Relaxed structures: Fd-3m SrPd2(111) on Fddd TiSi2(001)

3 cells of SrPd2(111) on 4 of TiSi2(001), with [11-2] along [110]; the film is strained by −0.4% and −1.0% in the plane and +0.8% along its normal. The learned potential PET-MAD placed the film on the substrate, for up to three pairs of terminations. DFT then relaxed up to 6 Å on each side of the interface, with the rest of the substrate held and the rest of the film rigid, and the same atoms of each slab alone.

The interface (36 Pd, 48 Si, 18 Sr and 24 Ti atoms), relaxed in r2SCAN+rVV10:
126
Lattice="9.513 0 0 4.7149 8.2623 0 0 0 40.32" pbc="T T F"
Si 2.381 1.488 7.423
Si 7.138 1.488 7.423
Si 4.732 2.642 7.425
Si 9.489 2.642 7.425
Ti 7.11 4.13 7.4
Ti 11.866 4.13 7.4
Si 4.739 5.619 7.423
Si 9.495 5.619 7.423
Si 7.09 6.773 7.425
Si 11.846 6.773 7.425
Ti 9.467 8.261 7.4
Ti 14.224 8.261 7.4
Ti 2.377 -0.001 9.504
Ti 7.134 -0.001 9.504
Si 4.777 1.376 9.531
Si 9.534 1.376 9.531
Si 2.334 2.752 9.53
Si 7.091 2.752 9.53
Ti 4.735 4.131 9.504
Ti 9.491 4.131 9.504
Si 7.135 5.507 9.531
Si 11.891 5.507 9.531
Si 4.692 6.883 9.53
Si 9.448 6.883 9.53
Si 1.158 0.661 11.636
Si 5.915 0.661 11.636
Ti 3.556 2.065 11.638
Ti 8.313 2.065 11.638
Si 5.951 3.47 11.636
Si 10.708 3.47 11.636
Si 3.515 4.792 11.636
Si 8.272 4.792 11.636
Ti 5.913 6.197 11.638
Ti 10.67 6.197 11.638
Si 8.309 7.601 11.636
Si 13.065 7.601 11.636
Ti 10.688 2.065 13.739
Ti 8.293 6.197 13.732
Si 3.539 0.663 13.751
Si 8.273 0.663 13.766
Ti 5.944 2.062 13.761
Si 3.582 3.468 13.756
Si 8.346 3.469 13.75
Si 5.885 4.797 13.759
Si 10.647 4.788 13.757
Ti 13.042 6.201 13.762
Si 5.938 7.604 13.754
Si 10.7 7.598 13.773
Si 2.405 1.398 15.848
Si 7.148 1.388 15.945
Si 4.71 2.737 15.871
Si 9.468 2.702 15.861
Ti 2.366 4.14 15.901
Ti 7.12 4.127 15.889
Si 9.514 5.53 15.852
Si 4.763 5.557 15.89
Si 7.062 6.849 15.851
Si 11.82 6.874 15.943
Ti 9.458 8.26 15.898
Ti 14.217 8.255 15.896
Ti 9.411 4.089 17.929
Si 9.67 1.375 18.042
Si 2.365 2.659 18.011
Ti 4.639 4.165 17.961
Si 7.124 5.575 18.004
Si 9.478 6.826 18.043
Ti 7.184 8.255 17.967
Ti 7.126 0.011 18.11
Si 4.772 1.416 18.052
Si 6.921 2.768 18.064
Si 11.705 5.531 18.061
Si 4.834 6.882 18.057
Pd 8.487 2.467 19.886
Pd 3.713 5.771 19.926
Pd 8.878 8.251 20.014
Sr 10.13 5.464 20.749
Sr 5.39 2.782 20.769
Sr 5.516 8.261 20.783
Pd 7.823 1.348 22.323
Pd 3.1 1.37 22.33
Pd 10.19 2.723 22.267
Pd 3.029 4.146 22.263
Pd 7.785 4.097 22.259
Pd 5.419 5.529 22.281
Pd 7.829 6.87 22.321
Pd 12.551 6.897 22.336
Pd 10.194 8.254 22.391
Sr 5.439 2.759 24.044
Sr 10.182 5.483 24.034
Sr 5.426 8.253 24.048
Pd 2.271 2.755 24.558
Pd 7.018 5.48 24.559
Pd 11.768 8.253 24.604
Sr 8.621 2.739 25.098
Sr 3.848 5.492 25.103
Sr 8.593 8.243 25.127
Pd 1.494 1.362 26.834
Pd 6.251 1.363 26.835
Pd 3.864 2.743 26.831
Pd 6.236 4.117 26.834
Pd 10.994 4.117 26.835
Pd 8.607 5.497 26.831
Pd 6.223 6.871 26.835
Pd 10.979 6.871 26.834
Pd 13.349 8.251 26.831
Sr 8.617 2.741 28.518
Sr 3.847 5.495 28.518
Sr 8.589 8.249 28.518
Pd 5.451 2.738 29.099
Pd 10.194 5.492 29.099
Pd 5.423 8.246 29.099
Sr 2.277 2.735 29.635
Sr 7.02 5.489 29.635
Sr 11.763 8.243 29.635
Pd 4.659 1.348 31.359
Pd 9.415 1.369 31.358
Pd 7.048 2.734 31.363
Pd 4.645 4.123 31.358
Pd 9.402 4.102 31.359
Pd 11.79 5.488 31.363
Pd 4.631 6.856 31.359
Pd 9.388 6.878 31.358
Pd 7.02 8.242 31.363
Sr 2.284 2.737 32.99
Sr 7.026 5.491 32.99
Sr 11.769 8.245 32.99

The strained slab of Fd-3m SrPd2(111) alone (36 Pd and 18 Sr atoms), relaxed in r2SCAN+rVV10:
54
Lattice="9.513 0 0 4.7149 8.2623 0 0 0 25.92" pbc="T T F"
Pd 8.617 2.745 6.542
Pd 3.847 5.499 6.542
Pd 8.589 8.254 6.542
Sr 5.442 2.75 6.8
Sr 10.184 5.504 6.8
Sr 5.414 8.258 6.8
Pd 3.07 1.376 8.697
Pd 7.827 1.355 8.695
Pd 10.217 2.743 8.695
Pd 3.057 4.109 8.695
Pd 7.813 4.13 8.697
Pd 5.446 5.497 8.695
Pd 7.8 6.863 8.695
Pd 12.555 6.884 8.697
Pd 10.189 8.252 8.695
Sr 5.448 2.742 10.318
Sr 10.19 5.496 10.318
Sr 5.42 8.25 10.318
Pd 2.278 2.739 10.95
Pd 7.021 5.493 10.95
Pd 11.763 8.247 10.95
Sr 8.622 2.736 11.481
Sr 3.851 5.49 11.481
Sr 8.594 8.245 11.481
Pd 1.494 1.359 13.2
Pd 6.252 1.359 13.201
Pd 3.865 2.739 13.197
Pd 6.237 4.113 13.2
Pd 10.994 4.113 13.201
Pd 8.607 5.493 13.197
Pd 6.224 6.867 13.201
Pd 10.98 6.867 13.2
Pd 13.35 8.247 13.197
Sr 8.618 2.737 14.884
Sr 3.848 5.491 14.884
Sr 8.59 8.245 14.884
Pd 5.452 2.734 15.464
Pd 10.194 5.488 15.464
Pd 5.424 8.242 15.464
Sr 2.278 2.731 16
Sr 7.021 5.485 16
Sr 11.763 8.239 16
Pd 4.66 1.344 17.724
Pd 9.416 1.366 17.724
Pd 7.049 2.73 17.729
Pd 4.646 4.12 17.724
Pd 9.402 4.098 17.724
Pd 11.791 5.484 17.729
Pd 4.632 6.852 17.724
Pd 9.388 6.874 17.724
Pd 7.021 8.238 17.729
Sr 2.284 2.733 19.356
Sr 7.027 5.487 19.356
Sr 11.77 8.241 19.356

The interface (36 Pd, 48 Si, 18 Sr and 24 Ti atoms), relaxed in r2SCAN+rVV10:
126
Lattice="9.513 0 0 4.7149 8.2623 0 0 0 40.32" pbc="T T F"
Si 2.381 1.488 7.085
Si 7.138 1.488 7.085
Si 4.732 2.642 7.087
Si 9.489 2.642 7.087
Ti 7.11 4.13 7.063
Ti 11.866 4.13 7.063
Si 4.739 5.619 7.085
Si 9.495 5.619 7.085
Si 7.09 6.773 7.087
Si 11.846 6.773 7.087
Ti 9.467 8.261 7.063
Ti 14.224 8.261 7.063
Ti 2.377 -0.001 9.166
Ti 7.134 -0.001 9.166
Si 4.777 1.376 9.194
Si 9.534 1.376 9.194
Si 2.334 2.752 9.193
Si 7.091 2.752 9.193
Ti 4.735 4.131 9.166
Ti 9.491 4.131 9.166
Si 7.135 5.507 9.194
Si 11.891 5.507 9.194
Si 4.692 6.883 9.193
Si 9.448 6.883 9.193
Si 1.158 0.661 11.299
Si 5.915 0.661 11.299
Ti 3.556 2.065 11.301
Ti 8.313 2.065 11.301
Si 5.951 3.47 11.298
Si 10.708 3.47 11.298
Si 3.515 4.792 11.299
Si 8.272 4.792 11.299
Ti 5.913 6.197 11.301
Ti 10.67 6.197 11.301
Si 8.309 7.601 11.298
Si 13.065 7.601 11.298
Si 3.527 0.673 13.424
Si 8.277 0.668 13.404
Ti 5.931 2.058 13.409
Ti 10.689 2.07 13.413
Si 3.592 3.468 13.412
Si 8.322 3.473 13.441
Si 5.894 4.789 13.438
Si 10.633 4.799 13.414
Ti 3.536 6.196 13.405
Ti 8.29 6.202 13.427
Si 5.951 7.595 13.404
Si 10.698 7.588 13.422
Ti 4.763 0.021 15.524
Si 7.164 1.371 15.544
Si 9.462 2.707 15.538
Si 4.721 2.754 15.534
Ti 11.87 4.138 15.532
Si 4.766 5.588 15.526
Ti 4.715 8.261 15.494
Si 2.414 1.432 15.568
Ti 7.108 4.123 15.63
Si 9.496 5.498 15.56
Si 11.821 6.829 15.557
Si 7.07 6.907 15.581
Si 9.467 1.325 17.615
Ti 4.882 4.238 17.562
Si 9.424 6.872 17.618
Ti 2.424 0.084 17.716
Si 4.744 1.465 17.666
Ti 9.451 4.046 17.654
Si 4.64 7.012 17.734
Ti 11.72 8.19 17.666
Si 7.024 2.517 17.764
Si 2.477 2.87 17.755
Si 11.911 5.356 17.811
Si 7.248 5.691 17.777
Sr 4.329 2.884 20.523
Sr 9.225 0.507 20.617
Sr 9.249 6.081 20.56
Pd 6.83 1.848 22.348
Pd 9.188 3.235 22.321
Pd 6.805 4.586 22.314
Pd 11.578 4.595 22.334
Pd 4.417 5.962 22.347
Pd 6.794 7.347 22.32
Pd 11.576 7.348 22.349
Pd 4.447 0.437 22.371
Pd 2.055 1.821 22.362
Sr 9.21 0.466 24.003
Sr 4.443 3.244 23.961
Sr 9.176 5.968 23.977
Pd 6.043 0.471 24.587
Pd 10.775 3.231 24.579
Pd 6.018 5.976 24.573
Sr 2.876 0.468 25.131
Sr 7.61 3.224 25.122
Sr 12.355 5.971 25.127
Pd 7.626 0.472 26.823
Pd 5.243 1.846 26.827
Pd 9.999 1.845 26.826
Pd 2.856 3.226 26.823
Pd 5.228 4.599 26.826
Pd 9.986 4.6 26.827
Pd 7.598 5.98 26.823
Pd 5.215 7.354 26.827
Pd 9.971 7.354 26.826
Sr 2.868 0.467 28.523
Sr 7.611 3.221 28.523
Sr 12.354 5.976 28.523
Pd 9.213 0.465 29.068
Pd 4.442 3.22 29.068
Pd 9.185 5.974 29.068
Sr 6.041 0.462 29.698
Sr 10.783 3.216 29.698
Sr 6.013 5.97 29.698
Pd 1.282 0.459 31.299
Pd 3.663 1.844 31.3
Pd 8.42 1.833 31.303
Pd 6.024 3.213 31.299
Pd 3.649 4.587 31.303
Pd 8.405 4.598 31.3
Pd 10.767 5.967 31.299
Pd 8.392 7.341 31.303
Pd 13.148 7.352 31.3
Sr 6.046 0.456 33.22
Sr 10.789 3.21 33.22
Sr 6.019 5.964 33.22
Pd 2.87 0.465 33.455
Pd 7.612 3.219 33.455
Pd 12.355 5.973 33.455

The strained slab of Fd-3m SrPd2(111) alone (36 Pd and 18 Sr atoms), relaxed in r2SCAN+rVV10:
54
Lattice="9.513 0 0 4.7149 8.2623 0 0 0 25.92" pbc="T T F"
Sr 9.214 0.486 6.556
Sr 4.444 3.24 6.556
Sr 9.187 5.994 6.556
Pd 4.45 0.487 8.197
Pd 2.075 1.857 8.207
Pd 6.831 1.869 8.198
Pd 9.193 3.241 8.197
Pd 6.818 4.611 8.207
Pd 11.574 4.623 8.198
Pd 4.423 5.995 8.197
Pd 6.803 7.377 8.198
Pd 11.561 7.365 8.207
Sr 9.211 0.488 9.925
Sr 4.441 3.242 9.925
Sr 9.184 5.996 9.925
Pd 6.041 0.486 10.454
Pd 10.784 3.24 10.454
Pd 6.014 5.994 10.454
Sr 2.874 0.481 11.032
Sr 7.617 3.235 11.032
Sr 12.359 5.989 11.032
Pd 7.63 0.482 12.721
Pd 5.247 1.857 12.725
Pd 10.002 1.856 12.724
Pd 2.86 3.237 12.721
Pd 5.232 4.61 12.724
Pd 9.989 4.611 12.725
Pd 7.602 5.991 12.721
Pd 5.219 7.365 12.725
Pd 9.975 7.364 12.724
Sr 2.872 0.478 14.421
Sr 7.614 3.232 14.421
Sr 12.357 5.986 14.421
Pd 9.216 0.476 14.966
Pd 4.446 3.23 14.966
Pd 9.188 5.984 14.966
Sr 6.044 0.473 15.596
Sr 10.787 3.227 15.596
Sr 6.016 5.981 15.596
Pd 1.285 0.47 17.197
Pd 8.423 1.844 17.201
Pd 3.667 1.855 17.198
Pd 6.028 3.224 17.197
Pd 3.653 4.598 17.201
Pd 8.409 4.609 17.198
Pd 10.77 5.978 17.197
Pd 8.396 7.352 17.201
Pd 13.152 7.363 17.198
Sr 6.05 0.467 19.118
Sr 10.793 3.221 19.118
Sr 6.022 5.975 19.118
Pd 2.873 0.476 19.353
Pd 7.616 3.23 19.353
Pd 12.358 5.984 19.353
